Relaxed point defects in BC9O2F6 (P21/c)

Each is one defect in a periodic cell, named by the atoms that it adds and removes. Nearby atoms may have rearranged, and its site needn't be the most stable one. Unless it was free, the lattice is the bulk crystal's, which may come from another functional.

Be in place of one B atom (B15BeC144F96O32, charge -1), loosely relaxed in r2SCAN+rVV10:
288
Lattice="-11.4432 0 9.7377 12.2965 0 9.5371 0.4267 13.6601 9.6374" pbc="T T T"
C 1.969 0.003 1.613
Be 0.066 1.77 1.556
O 0.913 0.451 2.162
F -2.719 2.118 3.868
F 0.847 2.979 4.822
C 2.898 1.841 5.049
C -3.033 1.857 5.125
C -0.375 6.53 5.107
F 4.925 0.747 5.264
F -1.006 0.758 5.336
C -4.243 2.287 5.646
C 1.693 2.287 5.57
C 3.779 1.125 5.848
C -2.151 1.135 5.918
B -2.492 5.166 6.337
B 3.452 5.163 6.286
C -0.729 6.821 6.431
F 2.108 5.215 6.56
F 4.046 4.009 6.748
C 1.349 8.146 6.688
F -1.901 4.012 6.808
C 1.383 2.014 6.895
C -4.558 2.013 6.966
O -1.819 6.336 6.967
C -2.451 0.826 7.246
C 3.486 0.826 7.18
C 0.121 7.66 7.237
F 0.196 2.443 7.317
F 6.136 2.449 7.261
F -5.747 2.437 7.384
C 2.257 1.311 7.728
C 8.204 1.323 7.674
C -3.681 1.309 7.795
F 0.454 4.747 8.632
F 6.387 4.756 8.581
C -0.171 7.956 8.57
F -5.472 4.75 8.687
C 1.915 9.113 8.846
C 1.956 1.073 9.115
C 7.909 1.091 9.065
F 4.625 7.578 9.115
C -3.982 1.068 9.181
F -1.313 7.569 9.161
C 0.711 8.667 9.368
O 0.872 1.587 9.628
O 6.827 1.614 9.578
F 4.023 3.866 9.606
F 2.767 9.788 9.611
O -0.011 12.058 9.629
O -5.056 1.596 9.695
F -7.835 3.863 9.707
F -1.914 3.865 9.656
C 8.768 0.302 9.84
C 2.818 0.287 9.897
C 0.142 4.987 9.9
C 6.076 4.993 9.85
C -9.118 0.285 10.005
C -3.121 0.276 9.959
C -5.785 4.987 9.957
F 2.166 6.082 10.111
C -1.073 12.601 10.148
F -3.764 6.09 10.165
C -1.063 4.543 10.42
C 4.874 4.544 10.371
C -6.989 4.538 10.474
C 6.958 5.706 10.648
F 0.402 8.904 10.638
C 1.025 5.697 10.7
C -4.905 5.7 10.755
B 0.701 1.668 11.114
B 6.646 1.684 11.06
C 2.466 0.009 11.227
C 8.427 0.038 11.177
B -5.227 1.675 11.183
C -3.471 0.004 11.29
F 5.298 1.607 11.327
F 10.888 1.643 11.251
F -0.644 1.624 11.392
F -6.564 1.65 11.469
F 7.204 2.857 11.521
C -1.372 12.368 11.539
F -4.611 2.831 11.618
F 1.299 2.829 11.553
C 10.484 4.788 11.648
O 7.346 0.537 11.709
C -1.376 4.807 11.745
C 4.563 4.804 11.697
O -4.547 0.511 11.825
O 1.38 0.505 11.757
F -10.711 3.004 11.782
C -7.304 4.8 11.801
C 0.73 5.99 12.034
C 6.665 5.996 11.983
F 0.674 11.205 11.95
C 3.299 12.828 12.049
F 3.373 4.38 12.114
F 9.288 4.386 12.067
C -5.2 5.994 12.087
C -2.598 12.857 12.085
F -8.489 4.375 12.217
F -2.566 4.386 12.162
O 2.67 7.311 12.313
O 8.597 7.33 12.259
C 5.419 11.65 12.321
O -3.269 7.33 12.362
C -0.504 11.654 12.37
C 5.438 5.505 12.531
F 2.756 9.631 12.482
F -3.179 9.652 12.535
C -6.428 5.503 12.634
C -0.5 5.506 12.58
F -1.242 8.439 12.727
F 4.696 8.419 12.676
C 1.582 6.825 12.842
C 7.514 6.834 12.79
F -7.187 8.423 12.761
C -4.354 6.836 12.892
B 3.352 8.483 12.945
B -2.587 8.498 12.997
F 3.704 2.059 13.399
C 3.024 12.524 13.383
C -2.9 12.56 13.415
F -8.225 2.091 13.526
F -2.296 2.075 13.462
C 5.122 11.376 13.641
C -0.821 11.392 13.695
C 5.136 5.746 13.92
C 11.063 5.731 13.865
C -6.731 5.746 14.021
C -0.805 5.749 13.968
F -4.046 12.943 13.999
F 1.887 12.889 14.001
C 7.163 7.115 14.12
C -4.709 7.123 14.22
C 1.227 7.11 14.17
C -2.023 11.843 14.213
C 3.918 11.815 14.168
C -10.65 7.102 14.265
F 1.326 2.956 14.382
F 7.206 2.969 14.418
O 4.055 5.231 14.432
O 9.982 5.222 14.388
O 3.17 8.416 14.434
O 9.1 8.431 14.383
F 5.985 10.693 14.398
F -4.659 2.962 14.488
O -7.81 5.226 14.536
O -1.89 5.238 14.479
O -8.707 8.413 14.524
O -2.768 8.433 14.484
F -5.915 10.701 14.513
F 0.019 10.697 14.459
C -2.604 1.835 14.733
C 3.37 1.821 14.668
C 0.057 6.539 14.746
C 5.996 6.539 14.697
C -5.875 6.545 14.798
F -0.584 0.733 14.936
F 5.386 0.717 14.913
C 2.088 7.902 14.947
C 8.02 7.911 14.896
C -9.792 7.898 15.038
C -3.851 7.918 14.996
C 2.16 2.273 15.168
C -3.808 2.283 15.254
F 3.62 11.566 15.443
F 9.519 11.573 15.392
C -1.722 1.123 15.53
C 4.232 1.112 15.482
F -8.287 11.569 15.529
F -2.341 11.596 15.481
B 3.872 5.166 15.922
B -2.072 5.17 15.968
C 5.64 6.826 16.025
F 8.458 5.215 16.148
C -6.23 6.829 16.125
C -0.298 6.823 16.075
F -3.418 5.236 16.235
F 2.529 5.225 16.19
C 1.784 8.143 16.336
C 7.717 8.151 16.284
F -1.488 4.014 16.426
F 4.473 4.019 16.383
C -4.156 8.162 16.383
C 1.821 2.015 16.486
C -4.117 2.023 16.578
O -1.387 6.336 16.602
O 4.553 6.338 16.554
O -7.312 6.332 16.659
F 9.782 9.274 16.701
C 3.908 0.828 16.815
C 6.489 7.664 16.831
F -8.026 9.269 16.841
F -2.091 9.288 16.8
F 3.851 9.265 16.755
C -2.014 0.831 16.864
F 0.62 2.456 16.863
C -5.383 7.673 16.931
C 0.554 7.659 16.882
C 8.593 8.852 17.119
O 5.846 13.15 17.096
C 2.661 8.842 17.171
C -3.282 8.865 17.218
F 11.84 10.821 17.249
O -0.092 13.146 17.16
O -6.038 13.158 17.219
C 2.677 1.315 17.339
C -9.217 8.848 17.26
F -0.006 10.822 17.347
F 5.925 10.827 17.299
F -5.956 10.83 17.402
F 1.934 12.027 17.525
F 7.87 12.025 17.457
F -9.946 11.995 17.584
F -4.023 12.035 17.581
C 4.762 13.649 17.624
B 6.527 11.987 17.738
C -1.178 13.642 17.687
C -7.135 13.652 17.742
B 0.59 11.982 17.798
B -5.374 12 17.861
C 0.259 7.952 18.216
C 6.194 7.958 18.165
F 0.864 4.725 18.273
C -5.679 7.968 18.263
C 8.28 9.116 18.443
C -3.595 9.128 18.542
C 2.347 9.105 18.496
C 2.322 1.088 18.742
F -0.885 7.571 18.802
F 5.054 7.57 18.754
C 10.358 13.384 18.901
C 1.142 8.66 19.015
C 7.075 8.671 18.963
C -1.53 13.358 19.016
C 4.412 13.372 18.957
C -4.799 8.681 19.062
C -7.51 13.379 19.072
O 1.259 1.619 19.189
F 9.13 9.794 19.208
O 6.356 12.066 19.226
F -1.518 3.88 19.287
F -2.743 9.803 19.308
F 3.197 9.783 19.26
O -5.544 12.08 19.336
O 0.413 12.05 19.285
C 0.556 4.959 19.542
F 2.583 6.048 19.75
C 5.274 12.586 19.737
F -3.348 6.101 19.796
C -6.635 12.595 19.848
C -0.67 12.569 19.796
C -0.652 4.524 20.059
F 6.763 8.913 20.231
C 1.441 5.667 20.342
F -5.108 8.917 20.331
F 0.829 8.904 20.283
C 4.972 12.349 21.126
C -0.969 12.333 21.185
C -6.917 12.354 21.236
F 7.041 11.229 21.546
F -4.831 11.237 21.625
F 1.095 11.208 21.602
C 1.148 5.971 21.67
C -2.196 12.823 21.733
C 3.741 12.831 21.672
O 3.081 7.31 21.941
C -0.094 11.633 22.021
C 5.849 11.65 21.962
F 3.176 9.634 22.113
C -0.081 5.487 22.219
F -2.751 9.65 22.171
F -0.818 8.442 22.362
C 1.997 6.812 22.471
B -2.162 8.494 22.633
B 3.764 8.476 22.576
C 3.442 12.531 23.003
C -2.493 12.529 23.065
C -0.407 11.371 23.345
C 5.532 11.381 23.285
F 2.296 12.906 23.586
F -3.633 12.916 23.652
C 4.324 11.819 23.802
C -1.612 11.816 23.863
F 0.442 10.692 24.111
O 0.334 13.14 26.767
C -0.736 13.653 27.309
B 1.011 11.983 27.417

Be in place of one B atom (B15BeC144F96O32, atomic moments summing to 0.7 μB), relaxed in r2SCAN+rVV10:
288
Lattice="-11.4432 0 9.7377 12.2965 0 9.5371 0.4267 13.6601 9.6374" pbc="T T T"
Be 0.06 1.786 1.58
O 0.948 0.454 2.167
F -2.701 2.12 3.853
F 0.851 2.989 4.824
C 2.9 1.847 5.053
C -3.018 1.864 5.111
C -0.377 6.536 5.107
F 4.921 0.742 5.263
F -0.994 0.764 5.328
C -4.228 2.298 5.627
C 1.698 2.3 5.575
C -2.139 1.145 5.909
C 3.779 1.131 5.852
B -2.493 5.163 6.331
B 3.451 5.163 6.279
C -0.73 6.821 6.434
F 2.107 5.212 6.552
F 4.048 4.008 6.734
C 1.349 8.145 6.692
F -1.894 4.009 6.79
C -4.548 2.026 6.948
C 1.387 2.03 6.9
O -1.818 6.331 6.966
C -2.439 0.838 7.238
C 3.487 0.834 7.185
C 0.12 7.66 7.24
F 6.131 2.446 7.26
F 0.199 2.456 7.32
F -5.742 2.442 7.364
C 2.26 1.323 7.732
C 8.197 1.321 7.678
C -3.672 1.322 7.781
C -7.571 0.004 8.092
F 0.46 4.752 8.63
F 6.39 4.753 8.58
C -0.175 7.956 8.573
F -5.471 4.746 8.684
C 1.911 9.113 8.849
C 1.956 1.081 9.119
C 7.893 1.079 9.066
F 4.622 7.574 9.112
C -3.979 1.076 9.165
F -1.317 7.57 9.161
C 0.706 8.669 9.37
O 0.874 1.598 9.63
O 6.813 1.603 9.577
F 4.023 3.867 9.602
F 2.761 9.795 9.615
O -0.001 12.081 9.643
O -5.068 1.585 9.674
F -7.835 3.861 9.703
F -1.908 3.866 9.651
C 8.748 0.283 9.841
C 6.077 4.993 9.847
C -3.119 0.286 9.946
C 2.814 0.286 9.898
C 0.146 4.992 9.898
C -9.102 0.269 9.997
C -5.785 4.989 9.952
F 2.168 6.092 10.112
F -3.763 6.091 10.164
C -1.086 12.594 10.154
C -1.059 4.545 10.416
C 4.872 4.547 10.367
C -6.99 4.543 10.469
C 6.957 5.708 10.646
F 0.395 8.911 10.639
C 1.026 5.705 10.698
C -4.905 5.703 10.75
B 0.697 1.669 11.117
B 6.63 1.671 11.062
C 2.46 0.005 11.226
C 8.404 0.016 11.176
F 10.909 1.599 11.245
B -5.245 1.657 11.161
C -3.474 0.002 11.274
F 5.283 1.605 11.33
C 2.412 13.647 11.275
F -6.593 1.601 11.427
F -0.647 1.623 11.39
F 7.196 2.838 11.523
C -1.391 12.349 11.541
F -4.655 2.814 11.615
F 1.295 2.826 11.568
C 10.477 4.805 11.643
O 7.325 0.517 11.708
C -1.374 4.809 11.74
C 4.559 4.81 11.691
O -4.564 0.492 11.8
O 1.376 0.503 11.757
F -10.685 2.984 11.794
C -7.306 4.806 11.795
C 0.729 5.999 12.03
C 6.662 6.001 11.98
F 0.668 11.21 11.96
F 3.368 4.386 12.108
F 9.283 4.395 12.06
C -5.202 5.998 12.083
C -2.619 12.836 12.085
C 3.308 12.809 12.068
F -8.491 4.378 12.211
F -2.564 4.382 12.155
O 2.661 7.335 12.309
O 8.593 7.337 12.258
C 5.421 11.629 12.328
O -3.27 7.333 12.36
C -0.521 11.643 12.375
C 5.434 5.511 12.526
F -3.186 9.656 12.543
F 2.748 9.658 12.497
C -6.43 5.509 12.628
C -0.501 5.511 12.576
F -1.245 8.45 12.726
F 4.686 8.451 12.679
C 1.576 6.838 12.839
C 7.511 6.839 12.787
F -7.19 8.436 12.768
C -4.354 6.839 12.889
B -2.59 8.5 12.998
B 3.34 8.498 12.95
F 3.689 2.073 13.391
C -2.916 12.543 13.416
C 3.026 12.508 13.397
F -8.225 2.086 13.525
F -2.294 2.078 13.467
C -0.835 11.38 13.7
C 5.126 11.355 13.657
C 5.134 5.748 13.915
C 11.058 5.742 13.864
C -6.734 5.75 14.016
C -0.805 5.752 13.964
F -4.061 12.929 14.002
F 1.893 12.875 14.002
C 7.159 7.118 14.118
C -4.709 7.121 14.219
C 1.223 7.117 14.168
C -2.038 11.831 14.218
C 3.926 11.794 14.185
F 1.314 2.97 14.389
F 7.219 2.974 14.398
O 4.053 5.227 14.428
O 9.978 5.226 14.381
O 3.163 8.429 14.437
O 9.096 8.433 14.384
F 5.986 10.676 14.407
F -4.66 2.962 14.489
O -7.813 5.23 14.529
O -1.888 5.235 14.474
O -8.709 8.42 14.529
O -2.768 8.432 14.486
F -5.924 10.697 14.516
F 0.011 10.696 14.466
C -2.605 1.839 14.737
C 3.36 1.841 14.655
C 0.055 6.541 14.744
C 5.992 6.54 14.695
C -5.876 6.544 14.795
F -0.578 0.746 14.95
F 5.374 0.736 14.907
C 2.082 7.908 14.949
C 8.017 7.911 14.897
C -9.793 7.901 15.041
C -3.85 7.913 14.997
C 2.154 2.292 15.159
C -3.81 2.285 15.256
F 9.515 11.583 15.385
C -1.723 1.13 15.537
C 4.228 1.13 15.472
F -8.289 11.58 15.535
F -2.353 11.592 15.488
F 3.62 11.554 15.451
B 3.876 5.158 15.915
B -2.066 5.165 15.962
C 5.64 6.82 16.025
F 8.457 5.208 16.141
C -6.23 6.826 16.123
C -0.299 6.823 16.073
F -3.411 5.215 16.234
F 2.531 5.203 16.186
C 1.781 8.145 16.338
C 7.715 8.15 16.286
F -1.47 4.009 16.413
F 4.473 4 16.368
C -4.153 8.153 16.385
C 1.818 2.039 16.487
C -4.122 2.022 16.581
O -1.385 6.33 16.601
O 4.556 6.323 16.554
O -7.314 6.33 16.654
F 9.778 9.281 16.704
C 3.906 0.846 16.804
C 6.487 7.661 16.832
F -8.028 9.273 16.847
F -2.088 9.281 16.804
F 3.848 9.266 16.76
C -2.018 0.835 16.87
F 0.628 2.474 16.877
C -5.382 7.666 16.931
C 0.55 7.66 16.882
C 8.589 8.853 17.12
O 5.844 13.155 17.098
C 2.656 8.843 17.174
C -3.278 8.855 17.221
F 11.877 10.844 17.243
O -6.063 13.163 17.221
O -0.082 13.158 17.152
C 2.679 1.339 17.329
C -9.22 8.847 17.264
F -0.006 10.834 17.338
F 5.923 10.833 17.285
F -5.976 10.843 17.403
F 1.939 12.034 17.515
F 7.866 12.032 17.461
F -4.035 12.049 17.583
F -9.924 12.055 17.621
C 4.761 13.652 17.628
B 6.523 11.988 17.737
C -1.166 13.655 17.681
B -5.373 11.991 17.849
B 0.595 11.988 17.789
C 0.253 7.954 18.215
C 6.19 7.956 18.165
F 0.865 4.739 18.27
C -5.679 7.96 18.263
C 8.275 9.116 18.445
C -3.593 9.118 18.545
C 2.341 9.108 18.499
C 2.328 1.106 18.726
F -0.891 7.572 18.798
F 5.049 7.567 18.751
C 10.344 13.373 18.905
C 1.135 8.665 19.015
C 7.07 8.67 18.964
C -1.523 13.371 19.01
C 4.407 13.37 18.958
C -4.798 8.673 19.062
C -7.519 13.376 19.075
O 1.296 1.64 19.196
F 9.124 9.795 19.211
O 6.347 12.058 19.225
F -1.517 3.89 19.281
F -2.745 9.799 19.311
F 3.19 9.787 19.264
O -5.566 12.072 19.34
O 0.418 12.059 19.278
C 0.551 4.979 19.539
C 5.266 12.577 19.736
F -3.348 6.101 19.796
F 2.583 6.063 19.752
C -0.663 12.578 19.788
C -6.637 12.579 19.861
C -0.658 4.544 20.054
F 6.757 8.911 20.232
C 1.439 5.684 20.338
F -5.114 8.916 20.33
F 0.819 8.908 20.282
C 4.962 12.336 21.125
C -6.914 12.333 21.248
C -0.969 12.338 21.176
F 7.029 11.214 21.544
F -4.839 11.214 21.631
F 1.094 11.212 21.598
C 1.144 5.985 21.669
C -2.199 12.825 21.72
C 3.734 12.823 21.67
O 3.08 7.32 21.942
C -0.095 11.637 22.013
C 5.838 11.635 21.96
F 3.169 9.644 22.124
C -0.087 5.501 22.215
F -2.769 9.658 22.181
F -0.826 8.457 22.362
C 1.995 6.824 22.472
B -2.17 8.501 22.635
B 3.761 8.485 22.58
C 3.437 12.528 23.003
C -2.496 12.531 23.053
C -0.41 11.375 23.338
C 5.524 11.371 23.284
F -3.641 12.916 23.636
F 2.295 12.916 23.59
C 1.644 7.108 23.803
C 4.319 11.817 23.802
C -1.615 11.822 23.855
F 0.438 10.699 24.106
O 0.347 13.166 26.788
C -0.742 13.657 27.316
B 1.024 12.005 27.431

N in place of one O atom (B8C72F48NO15, charge -1), loosely relaxed in r2SCAN+rVV10:
144
Lattice="-5.5082 0 9.6876 -6.3616 0 -9.5873 0 -13.6601 0" pbc="T T T"
F -6.39 -4.764 -8.578
C -5.75 -8.007 -8.524
B -6.13 -11.97 -8.082
F -5.587 -10.803 -7.497
O -5.447 -13.142 -7.432
F -6.116 -2.45 -7.258
C -6.046 -7.701 -7.194
C -7.3 -2.008 -6.842
C -7.278 -8.181 -6.648
F -8.032 -5.221 -6.493
C -5.202 -6.853 -6.393
C -7.619 -2.273 -5.52
C -7.591 -7.924 -5.267
F -4.926 -0.743 -5.242
C -5.564 -6.554 -5.068
C -8.825 -1.827 -5.005
F -5.502 -10.68 -4.765
O -8.678 -8.43 -4.756
O -3.617 -5.25 -4.8
F -6.781 -2.967 -4.752
C -3.456 -11.829 -4.534
C -6.734 -7.121 -4.491
C -4.706 -5.757 -4.293
F -7.351 -12.922 -4.246
C -4.659 -11.38 -4.013
F -3.199 -2.084 -3.787
C -8.508 -12.534 -3.682
C -2.578 -12.547 -3.736
F -9.147 -2.081 -3.74
B -8.859 -8.49 -3.267
B -2.929 -8.489 -3.31
C -7.097 -6.826 -3.169
F -4.274 -8.428 -3.045
C -5.016 -5.504 -2.909
F -8.249 -9.629 -2.801
F -2.34 -9.64 -2.849
C -4.969 -11.648 -2.69
O -2.246 -7.32 -2.676
O -8.188 -7.309 -2.639
F -2.947 -4.387 -2.487
C -2.868 -12.84 -2.402
C -6.246 -5.986 -2.364
F -8.888 -4.379 -2.425
C -8.84 -12.815 -2.35
F -6.155 -11.211 -2.27
C -4.141 -4.802 -2.074
C -10.076 -4.805 -2.008
O -6.925 -0.501 -2.048
C -4.095 -12.35 -1.855
F -6.82 -2.822 -1.865
C -10.07 -12.334 -1.816
F -10.795 -1.668 -1.665
F -4.882 -1.615 -1.717
C -2.014 -0.013 -1.593
C -8.008 -13.655 -1.522
B -6.226 -1.654 -1.409
F -5.904 -8.9 -0.956
C -6.54 -5.691 -1.031
C -4.456 -4.536 -0.75
C -10.386 -4.546 -0.681
C -4.394 -12.578 -0.466
F -1.738 -6.097 -0.474
C -10.419 -12.518 -0.391
F -7.682 -6.079 -0.442
C -2.359 -0.273 -0.257
C -11.588 -4.997 -0.16
C -5.66 -4.981 -0.229
C -8.36 -0.281 -0.188
O -5.478 -12.058 0.042
F -2.329 -9.828 0.018
F -3.606 -3.862 0.018
O -0.435 -1.612 0.008
N -11.435 -11.917 0.122
F -8.261 -9.799 0.063
F -9.539 -3.87 0.086
O -6.382 -1.569 0.057
C -3.525 -13.354 0.317
C -6.215 -8.669 0.314
C -0.266 -8.722 0.261
C -9.527 -13.367 0.385
F -4.192 -7.573 0.529
C -1.498 -1.063 0.521
F -10.12 -7.611 0.574
C -7.483 -1.066 0.583
C -1.469 -9.168 0.783
C -7.418 -9.123 0.832
F -5.968 -4.75 1.042
C -5.334 -7.961 1.116
B -5.643 -11.97 1.527
C -3.879 -13.627 1.647
C -9.863 -13.639 1.702
F -6.982 -11.991 1.815
F -1.13 -12.048 1.843
C -1.805 -1.298 1.91
F -5.034 -10.803 1.95
C -7.775 -1.304 1.96
C -1.785 -8.89 2.105
O -4.961 -13.125 2.177
C -7.729 -8.864 2.159
C -5.63 -7.671 2.449
F -5.7 -2.438 2.369
F -2.982 -9.293 2.518
C -9.004 -0.81 2.508
C -3.034 -0.81 2.453
F -8.916 -9.292 2.574
O -3.694 -6.338 2.725
O -9.622 -6.364 2.768
C -6.894 -2.012 2.797
F -9.553 -4.043 2.937
F -3.61 -4.017 2.9
C -6.858 -8.16 2.996
F -7.603 -5.24 3.128
C -4.78 -6.831 3.254
B -8.947 -5.186 3.4
B -3.015 -5.168 3.36
F -2.673 -11.581 3.815
C -9.288 -1.12 3.845
C -3.339 -1.111 3.783
F -8.644 -11.576 3.891
C -7.191 -2.284 4.112
C -7.166 -7.914 4.381
F -4.488 -0.736 4.361
C -5.139 -6.546 4.581
C -8.402 -1.834 4.626
F -5.05 -10.712 4.793
O -3.198 -5.232 4.847
O -8.251 -8.425 4.889
F -6.342 -2.972 4.888
C -3.002 -11.829 5.082
C -6.307 -7.118 5.157
F -6.945 -12.932 5.365
C -4.281 -5.749 5.357
C -4.215 -11.392 5.584
C -6.665 -6.832 6.484
F -3.842 -8.439 6.586
C -4.587 -5.507 6.743
C -4.555 -11.648 6.903
F -5.762 -11.208 7.263
C -5.814 -5.996 7.29
O -6.453 -0.53 7.558
F -6.386 -2.849 7.779
B -5.774 -1.684 8.21
C -6.106 -5.707 8.625
F -5.475 -8.922 8.673

N in place of one O atom (B8C72F48NO15, charge +1), loosely relaxed in r2SCAN+rVV10:
144
Lattice="-5.5082 0 9.6876 -6.3616 0 -9.5873 0 -13.6601 0" pbc="T T T"
F -6.405 -4.751 -8.575
C -5.744 -7.965 -8.541
B -6.104 -11.905 -8.053
O -5.367 -13.116 -7.397
F -5.606 -10.797 -7.395
F -6.119 -2.448 -7.253
C -6.049 -7.666 -7.21
C -7.315 -2.03 -6.844
C -7.277 -8.16 -6.668
F -8.039 -5.198 -6.485
C -5.209 -6.817 -6.404
C -7.632 -2.296 -5.52
C -7.585 -7.928 -5.282
F -4.913 -0.786 -5.236
C -5.571 -6.541 -5.069
C -8.841 -1.853 -5.008
F -5.486 -10.66 -4.753
O -8.656 -8.458 -4.77
O -3.638 -5.214 -4.792
F -6.783 -2.971 -4.749
C -3.439 -11.81 -4.531
C -6.728 -7.125 -4.497
F -7.368 -12.916 -4.261
C -4.713 -5.744 -4.284
C -4.64 -11.356 -4.007
F -3.181 -2.087 -3.758
C -8.518 -12.52 -3.705
C -2.559 -12.529 -3.732
F -9.161 -2.092 -3.741
B -8.85 -8.521 -3.281
B -2.928 -8.497 -3.317
C -7.09 -6.849 -3.164
F -4.274 -8.434 -3.061
F -2.343 -9.653 -2.859
C -5.017 -5.515 -2.895
F -8.258 -9.674 -2.818
C -4.951 -11.629 -2.683
O -2.241 -7.332 -2.679
O -8.171 -7.352 -2.64
F -2.957 -4.384 -2.465
C -8.839 -12.791 -2.362
C -2.85 -12.819 -2.396
C -6.245 -6.008 -2.353
F -8.887 -4.386 -2.412
F -6.141 -11.206 -2.267
C -4.146 -4.816 -2.053
O -6.952 -0.503 -2.063
C -10.075 -4.814 -1.997
F -6.805 -2.825 -1.911
C -10.057 -12.289 -1.818
C -4.077 -12.332 -1.849
F -4.9 -1.565 -1.682
C -1.998 -13.655 -1.588
C -8.021 -13.642 -1.56
F -10.744 -1.573 -1.618
B -6.239 -1.67 -1.446
F -5.884 -8.911 -0.961
C -6.548 -5.719 -1.02
C -10.39 -4.552 -0.671
C -4.46 -4.556 -0.726
C -4.388 -12.576 -0.465
F -1.75 -6.089 -0.479
C -10.376 -12.471 -0.392
F -7.693 -6.103 -0.443
C -2.358 -0.277 -0.259
C -11.596 -4.994 -0.153
C -5.668 -5.006 -0.216
C -8.384 -0.278 -0.197
O -5.482 -12.076 0.038
F -2.309 -9.81 -0.015
F -3.619 -3.873 0.044
O -0.422 -1.598 0.011
F -8.252 -9.801 0.053
F -9.542 -3.871 0.095
O -6.459 -1.63 0.052
N -11.307 -11.792 0.171
C -0.259 -8.678 0.236
C -3.527 -13.367 0.314
C -6.203 -8.672 0.304
C -9.513 -13.376 0.365
F -4.178 -7.58 0.533
C -1.504 -1.079 0.518
F -10.108 -7.574 0.569
C -7.507 -1.104 0.585
C -7.409 -9.118 0.82
C -1.463 -9.133 0.751
C -5.323 -7.961 1.111
F -5.988 -4.766 1.05
B -5.688 -12.023 1.521
C -3.896 -0.002 1.638
C -9.851 -13.652 1.744
F -7.042 -12.131 1.755
F -1.086 -12.115 1.768
C -1.821 -1.328 1.902
F -5.149 -10.856 2.002
C -7.792 -1.352 1.966
C -7.728 -8.855 2.145
C -1.781 -8.868 2.078
O -4.991 -13.18 2.158
C -5.627 -7.666 2.443
F -5.731 -2.474 2.357
C -3.052 -0.846 2.444
F -2.971 -9.296 2.488
C -9.006 -0.859 2.524
F -8.917 -9.285 2.557
O -3.698 -6.326 2.727
O -9.639 -6.306 2.762
C -6.904 -2.05 2.791
F -3.628 -4.004 2.912
C -6.858 -8.152 2.985
F -9.551 -3.981 2.96
F -7.612 -5.185 3.15
C -4.781 -6.825 3.25
B -3.022 -5.155 3.365
B -8.96 -5.144 3.409
F -2.717 -11.596 3.799
C -3.358 -1.145 3.773
F -8.629 -11.571 3.89
C -9.287 -1.155 3.861
C -7.19 -2.306 4.134
F -4.508 -0.767 4.349
C -7.166 -7.915 4.372
C -5.141 -6.544 4.582
C -8.387 -1.861 4.662
F -5.085 -10.719 4.814
O -8.245 -8.433 4.88
O -3.205 -5.224 4.854
F -6.326 -2.975 4.88
C -3.031 -11.826 5.068
C -6.305 -7.119 5.154
F -6.929 -12.922 5.366
C -4.281 -5.748 5.364
C -4.239 -11.382 5.587
C -6.664 -6.839 6.486
F -3.836 -8.466 6.558
C -4.586 -5.515 6.752
C -4.562 -11.615 6.923
F -5.755 -11.184 7.315
C -5.815 -6.001 7.296
O -6.422 -0.491 7.572
F -6.3 -2.811 7.736
B -5.733 -1.65 8.212
C -6.114 -5.706 8.629
F -5.459 -8.886 8.652
